Relaxed crystal structures

ErPdCu4 (F-43m), relaxed in r2SCAN:
{"group": "F-43m", "cell": {"a": 6.968}, "sites": [["Er", "4a", 0, 0, 0], ["Cu", "16e", 0.6241, 0.6241, 0.6241], ["Pd", "4c", 0.25, 0.25, 0.25]]}

ErCu4Au (F-43m), relaxed in r2SCAN:
{"group": "F-43m", "cell": {"a": 7.021}, "sites": [["Er", "4a", 0, 0, 0], ["Cu", "16e", 0.6243, 0.6243, 0.6243], ["Au", "4c", 0.25, 0.25, 0.25]]}

ScCu4In (F-43m), relaxed in LDA:
{"group": "F-43m", "cell": {"a": 6.886}, "sites": [["Sc", "4a", 0, 0, 0], ["Cu", "16e", 0.6251, 0.6251, 0.6251], ["In", "4c", 0.25, 0.25, 0.25]]}

LuScCu4 (F-43m), relaxed in r2SCAN:
{"group": "F-43m", "cell": {"a": 7.168}, "sites": [["Sc", "4a", 0, 0, 0], ["Cu", "16e", 0.6255, 0.6255, 0.6255], ["Lu", "4c", 0.25, 0.25, 0.25]]}

ScMnCu4 (F-43m), relaxed in LDA:
{"group": "F-43m", "cell": {"a": 6.752}, "sites": [["Sc", "4a", 0, 0, 0], ["Cu", "16e", 0.6244, 0.6244, 0.6244], ["Mn", "4c", 0.25, 0.25, 0.25]]}

ScCu4Al (F-43m), relaxed in LDA:
{"group": "F-43m", "cell": {"a": 6.78}, "sites": [["Sc", "4a", 0, 0, 0], ["Cu", "16e", 0.6246, 0.6246, 0.6246], ["Al", "4c", 0.25, 0.25, 0.25]]}

ScCu4Ga (F-43m), relaxed in LDA:
{"group": "F-43m", "cell": {"a": 6.763}, "sites": [["Sc", "4a", 0, 0, 0], ["Cu", "16e", 0.6248, 0.6248, 0.6248], ["Ga", "4c", 0.25, 0.25, 0.25]]}

ScCu4Al (F-43m), relaxed in r2SCAN:
{"group": "F-43m", "cell": {"a": 6.892}, "sites": [["Sc", "4a", 0, 0, 0], ["Cu", "16e", 0.6246, 0.6246, 0.6246], ["Al", "4c", 0.25, 0.25, 0.25]]}
